Relaxed surfaces of Cu6Sn5 (C2/c)

Miller indices refer to the conventional cell with roughly a = 11.0 Å, b = 7.3 Å, c = 9.8 Å, beta = 98.8°. A slab's termination, or an adsorbate's site, needn't be the most stable one. Unless it was free, the lattice is the bulk crystal's, which may come from another functional.

A (112) slab with O added as an adsorbate (24 Cu, 1 O and 20 Sn atoms), relaxed in RPBE with the first 22 atoms held:
45
Lattice="6.7519 0 0 0.2491 16.6036 0 0 0 20.9057" pbc="T T F"
Sn 3.278 13.939 5.923
Sn 4.543 7.379 6.034
Sn 0.461 10.905 6.029
Cu 2.502 9.145 6.262
Sn 5.659 0.748 6.469
Sn 1.711 4.167 6.594
Cu 0.195 8.402 7.082
Cu 4.804 9.912 7.095
Cu 2.216 6.778 7.428
Cu 2.828 11.565 7.398
Cu 0.923 13.23 7.352
Cu 5.486 14.811 7.431
Cu 1.28 1.599 7.502
Cu 4.089 5.041 7.481
Cu 3.541 16.416 7.471
Cu 6.121 3.283 7.57
Sn 6.486 6.022 8.244
Sn 3.679 2.395 8.33
Sn 5.367 12.248 8.331
Sn 1.09 15.701 8.338
Cu 3.238 13.982 8.609
Sn 2.498 9.193 8.865
Sn 5.833 9.106 9.501
Sn 3.084 6.027 9.902
Cu 5.155 4.249 10.018
Sn 0.513 2.547 10.053
Sn 4.725 15.782 10.092
Sn 1.88 12.235 10.213
Cu 0.725 5.095 10.735
Cu 4.816 1.774 10.793
Cu 0.114 0.037 10.895
Cu 2.906 3.466 10.939
Cu 4.3 13.181 10.938
Cu 2.249 14.957 10.855
Cu 6.176 11.461 11.024
Cu 5.501 6.644 11.084
Cu 3.605 8.361 11.25
Cu 1.468 9.85 11.4
Sn 2.501 0.925 11.875
Sn 6.665 14.078 11.919
Cu 5.875 9.095 12.145
Sn 1.163 7.303 12.211
Sn 3.851 10.875 12.43
Sn 3.904 5.311 13.08
O 2.231 6.339 13.653

A (112) slab with O added as an adsorbate (24 Cu, 1 O and 20 Sn atoms), relaxed in RPBE with the first 22 atoms held:
45
Lattice="6.7519 0 0 0.2491 16.6036 0 0 0 20.9057" pbc="T T F"
Sn 3.278 13.939 5.923
Sn 4.543 7.379 6.034
Sn 0.461 10.905 6.029
Cu 2.502 9.145 6.262
Sn 5.659 0.748 6.469
Sn 1.711 4.167 6.594
Cu 0.195 8.402 7.082
Cu 4.804 9.912 7.095
Cu 2.216 6.778 7.428
Cu 2.828 11.565 7.398
Cu 0.923 13.23 7.352
Cu 5.486 14.811 7.431
Cu 1.28 1.599 7.502
Cu 4.089 5.041 7.481
Cu 3.541 16.416 7.471
Cu 6.121 3.283 7.57
Sn 6.486 6.022 8.244
Sn 3.679 2.395 8.33
Sn 5.367 12.248 8.331
Sn 1.09 15.701 8.338
Cu 3.238 13.982 8.609
Sn 2.498 9.193 8.865
Sn 5.838 9.034 9.547
Cu 5.14 4.295 9.797
Sn 0.572 2.53 9.982
Sn 2.971 6.001 10.067
Sn 4.581 15.94 10.116
Sn 1.824 12.184 10.166
Cu 4.246 13.083 10.82
Cu 0.001 0.063 10.917
Cu 4.872 1.944 10.919
Cu 2.079 14.804 10.89
Cu 2.887 3.433 10.972
Cu 5.509 6.668 11.029
Cu 6.121 11.403 11.02
Cu 0.665 4.993 11.06
Cu 3.535 8.333 11.301
Cu 1.396 9.81 11.346
Sn 6.507 14.055 11.769
O 3.252 16.137 11.801
Cu 5.829 9.068 12.156
Sn 1.143 7.32 12.402
Sn 2.075 1.267 12.462
Sn 5.051 4.301 12.507
Sn 3.773 10.836 12.454

A (112) slab with O added as an adsorbate (24 Cu, 1 O and 20 Sn atoms), relaxed in RPBE with the first 22 atoms held:
45
Lattice="6.7519 0 0 0.2491 16.6036 0 0 0 20.9057" pbc="T T F"
Sn 3.278 13.939 5.923
Sn 4.543 7.379 6.034
Sn 0.461 10.905 6.029
Cu 2.502 9.145 6.262
Sn 5.659 0.748 6.469
Sn 1.711 4.167 6.594
Cu 0.195 8.402 7.082
Cu 4.804 9.912 7.095
Cu 2.216 6.778 7.428
Cu 2.828 11.565 7.398
Cu 0.923 13.23 7.352
Cu 5.486 14.811 7.431
Cu 1.28 1.599 7.502
Cu 4.089 5.041 7.481
Cu 3.541 16.416 7.471
Cu 6.121 3.283 7.57
Sn 6.486 6.022 8.244
Sn 3.679 2.395 8.33
Sn 5.367 12.248 8.331
Sn 1.09 15.701 8.338
Cu 3.238 13.982 8.609
Sn 2.498 9.193 8.865
Sn 5.838 9.074 9.534
Cu 5.116 4.235 9.799
Sn 2.989 5.975 9.955
Sn 0.508 2.529 10.078
Sn 4.673 15.841 10.099
Sn 1.832 12.222 10.179
Cu 2.205 14.965 10.843
Cu 0.057 0.032 10.932
Cu 6.096 11.497 10.93
Cu 4.237 13.231 10.928
Cu 4.805 1.831 10.967
Cu 2.861 3.448 10.979
Cu 0.648 5.038 10.994
Cu 5.532 6.667 10.962
Cu 3.57 8.314 11.234
Cu 1.397 9.868 11.413
Sn 6.625 14.064 11.894
Sn 2.433 0.892 11.953
Cu 5.702 9.12 12.216
Sn 3.775 10.899 12.339
Sn 5.064 4.338 12.492
Sn 1.498 7.037 12.646
O 0.656 8.886 13.017

A (112) slab (24 Cu and 20 Sn atoms), relaxed in RPBE with the first 22 atoms held:
44
Lattice="6.7519 0 0 0.2491 16.6036 0 0 0 20.9057" pbc="T T F"
Sn 3.278 13.939 5.923
Sn 4.543 7.379 6.034
Sn 0.461 10.905 6.029
Cu 2.502 9.145 6.262
Sn 5.659 0.748 6.469
Sn 1.711 4.167 6.594
Cu 0.195 8.402 7.082
Cu 4.804 9.912 7.095
Cu 2.216 6.778 7.428
Cu 2.828 11.565 7.398
Cu 0.923 13.23 7.352
Cu 5.486 14.811 7.431
Cu 1.28 1.599 7.502
Cu 4.089 5.041 7.481
Cu 3.541 16.416 7.471
Cu 6.121 3.283 7.57
Sn 6.486 6.022 8.244
Sn 3.679 2.395 8.33
Sn 5.367 12.248 8.331
Sn 1.09 15.701 8.338
Cu 3.238 13.982 8.609
Sn 2.498 9.193 8.865
Sn 5.873 9.124 9.541
Sn 3.029 6.068 9.856
Sn 0.54 2.623 10.033
Cu 5.18 4.333 10.139
Sn 4.738 15.818 10.067
Sn 1.915 12.24 10.226
Cu 4.846 1.823 10.772
Cu 2.275 14.995 10.845
Cu 0.132 0.086 10.851
Cu 4.322 13.2 10.931
Cu 2.92 3.501 10.991
Cu 0.791 5.098 10.993
Cu 5.676 6.753 10.97
Cu 6.203 11.487 11.016
Cu 1.483 9.816 11.346
Cu 3.625 8.288 11.353
Sn 2.524 0.951 11.837
Sn 6.693 14.113 11.861
Cu 5.931 9.114 12.169
Sn 3.876 10.855 12.414
Sn 1.24 7.333 12.473
Sn 4.032 5.434 12.7

A (112) slab with CO added as an adsorbate (1 C, 24 Cu, 1 O and 20 Sn atoms), relaxed in RPBE with the first 22 atoms held:
46
Lattice="6.7519 0 0 0.2491 16.6036 0 0 0 20.9057" pbc="T T F"
Sn 3.278 13.939 5.923
Sn 4.543 7.379 6.034
Sn 0.461 10.905 6.029
Cu 2.502 9.145 6.262
Sn 5.659 0.748 6.469
Sn 1.711 4.167 6.594
Cu 0.195 8.402 7.082
Cu 4.804 9.912 7.095
Cu 2.216 6.778 7.428
Cu 2.828 11.565 7.398
Cu 0.923 13.23 7.352
Cu 5.486 14.811 7.431
Cu 1.28 1.599 7.502
Cu 4.089 5.041 7.481
Cu 3.541 16.416 7.471
Cu 6.121 3.283 7.57
Sn 6.486 6.022 8.244
Sn 3.679 2.395 8.33
Sn 5.367 12.248 8.331
Sn 1.09 15.701 8.338
Cu 3.238 13.982 8.609
Sn 2.498 9.193 8.865
Sn 5.86 9.064 9.731
Cu 5.126 4.253 9.803
Sn 3.018 5.988 10.048
Sn 0.509 2.519 10.061
Sn 4.664 15.851 10.093
Sn 1.798 12.268 10.154
Cu 2.209 14.966 10.846
Cu 0.055 0.031 10.93
Cu 4.244 13.224 10.909
Cu 4.81 1.828 10.959
Cu 2.862 3.424 10.979
Cu 0.683 5.002 11.013
Cu 6.099 11.487 11.027
Cu 5.54 6.673 11.051
Cu 3.58 8.359 11.287
Cu 1.368 9.841 11.293
Sn 6.618 14.094 11.89
Sn 2.434 0.887 11.955
Sn 1.208 7.313 12.305
Sn 3.726 10.91 12.314
Sn 5.075 4.286 12.489
Cu 5.849 9.13 12.483
C 5.868 9.141 14.355
O 5.888 9.172 15.508
